Relaxed surfaces of CaCuI (P-3m1)

Miller indices refer to the conventional cell with roughly a = 4.4 Å, c = 10.9 Å. A slab's termination, or an adsorbate's site, needn't be the most stable one. Unless it was free, the lattice is the bulk crystal's, which may come from another functional.

A (0001) slab (2 Ca, 2 Cu and 2 I atoms), relaxed in r2SCAN:
6
Lattice="4.3518 0 0 -2.1759 3.7688 0 0 0 22.321" pbc="T T F"
I 2.176 1.256 7.501
Ca 0 0 9.332
Cu 2.176 1.256 11.147
Cu 0 2.513 11.173
Ca 0 0 12.989
I 0 2.513 14.82
